Relaxed structures: CaCoGa4

One point defect at a time was put into CaCoGa4: Ca vacancy; Ga-on-Ca antisite; Co vacancy. The perfect cell has 24 atoms. Its lattice was held, and the atoms relaxed.

A neutral Ca vacancy in CaCoGa4 (Pmma), 24-atom cell, relaxed in r2SCAN:
{"group": "Fmm2", "cell": {"a": 7.836, "b": 15.296, "c": 13.587}, "sites": [["Ca", "4a", 0, 0, 0.1834], ["Ca", "8c", 0, 0.2447, 0.068], ["Co", "4a", 0, 0, 0.4666], ["Co", "4a", 0, 0, 0.9697], ["Co", "8c", 0, 0.2492, 0.2845], ["Ga", "8b", 0.25, 0.25, 0.3993], ["Ga", "8c", 0, 0.1217, 0.87], ["Ga", "8c", 0, 0.1241, 0.3755], ["Ga", "8d", 0.24, 0, 0.8431], ["Ga", "16e", 0.2418, 0.158, 0.7219], ["Ga", "16e", 0.2421, 0.087, 0.5325]]}

A neutral Ca vacancy in CaCoGa4 (Pmma), 24-atom cell, relaxed in PBEsol:
{"group": "Fmm2", "cell": {"a": 7.776, "b": 15.254, "c": 13.492}, "sites": [["Ca", "4a", 0, 0, 0.1835], ["Ca", "8c", 0, 0.2449, 0.068], ["Co", "4a", 0, 0, 0.4677], ["Co", "4a", 0, 0, 0.9708], ["Co", "8c", 0, 0.2491, 0.2834], ["Ga", "8b", 0.25, 0.25, 0.4003], ["Ga", "8c", 0, 0.1224, 0.8715], ["Ga", "8c", 0, 0.1238, 0.3751], ["Ga", "8d", 0.2394, 0, 0.842], ["Ga", "16e", 0.2415, 0.1573, 0.7212], ["Ga", "16e", 0.2424, 0.0879, 0.5327]]}

A neutral Ga-on-Ca antisite in CaCoGa4 (Pmma), 24-atom cell, relaxed in r2SCAN:
{"group": "Fmm2", "cell": {"a": 7.836, "b": 15.296, "c": 13.587}, "sites": [["Ca", "4a", 0, 0, 0.1839], ["Ca", "8c", 0, 0.2494, 0.0698], ["Co", "4a", 0, 0, 0.4783], ["Co", "4a", 0, 0, 0.97], ["Co", "8c", 0, 0.2473, 0.2871], ["Ga", "4a", 0, 0, 0.6537], ["Ga", "8b", 0.25, 0.25, 0.4019], ["Ga", "8c", 0, 0.1216, 0.3781], ["Ga", "8c", 0, 0.1231, 0.8708], ["Ga", "8d", 0.2372, 0, 0.8437], ["Ga", "16e", 0.244, 0.1584, 0.7234], ["Ga", "16e", 0.2459, 0.0914, 0.0295]]}

A neutral Ga-on-Ca antisite in CaCoGa4 (Pmma), 24-atom cell, relaxed in PBEsol:
{"group": "Fmm2", "cell": {"a": 7.776, "b": 15.254, "c": 13.492}, "sites": [["Ca", "4a", 0, 0, 0.1837], ["Ca", "8c", 0, 0.25, 0.5692], ["Co", "4a", 0, 0, 0.4804], ["Co", "4a", 0, 0, 0.9706], ["Co", "8c", 0, 0.2471, 0.286], ["Ga", "4a", 0, 0, 0.6584], ["Ga", "8b", 0.25, 0.25, 0.4022], ["Ga", "8c", 0, 0.1209, 0.3778], ["Ga", "8c", 0, 0.1236, 0.8715], ["Ga", "8d", 0.2364, 0, 0.8422], ["Ga", "16e", 0.2443, 0.1579, 0.7222], ["Ga", "16e", 0.2459, 0.092, 0.0301]]}

A neutral Co vacancy in CaCoGa4 (Pmma), 24-atom cell, relaxed in r2SCAN:
{"group": "Fmm2", "cell": {"a": 7.836, "b": 15.296, "c": 13.587}, "sites": [["Ca", "4a", 0, 0, 0.1805], ["Ca", "4a", 0, 0, 0.6701], ["Ca", "8c", 0, 0.244, 0.5702], ["Co", "4a", 0, 0, 0.961], ["Co", "8c", 0, 0.2438, 0.2871], ["Ga", "8b", 0.25, 0.25, 0.4024], ["Ga", "8c", 0, 0.1128, 0.3893], ["Ga", "8c", 0, 0.127, 0.8711], ["Ga", "8d", 0.2471, 0, 0.8447], ["Ga", "16e", 0.2362, 0.094, 0.0229], ["Ga", "16e", 0.2474, 0.1594, 0.225]]}

A neutral Co vacancy in CaCoGa4 (Pmma), 24-atom cell, relaxed in PBEsol:
{"group": "Fmm2", "cell": {"a": 7.776, "b": 15.254, "c": 13.492}, "sites": [["Ca", "4a", 0, 0, 0.1814], ["Ca", "4a", 0, 0, 0.6692], ["Ca", "8c", 0, 0.2438, 0.5698], ["Co", "4a", 0, 0, 0.9622], ["Co", "8c", 0, 0.2431, 0.2867], ["Ga", "8b", 0.25, 0.25, 0.4026], ["Ga", "8c", 0, 0.112, 0.3899], ["Ga", "8c", 0, 0.1269, 0.8706], ["Ga", "8d", 0.2458, 0, 0.8439], ["Ga", "16e", 0.2354, 0.0946, 0.0245], ["Ga", "16e", 0.2478, 0.1587, 0.2237]]}
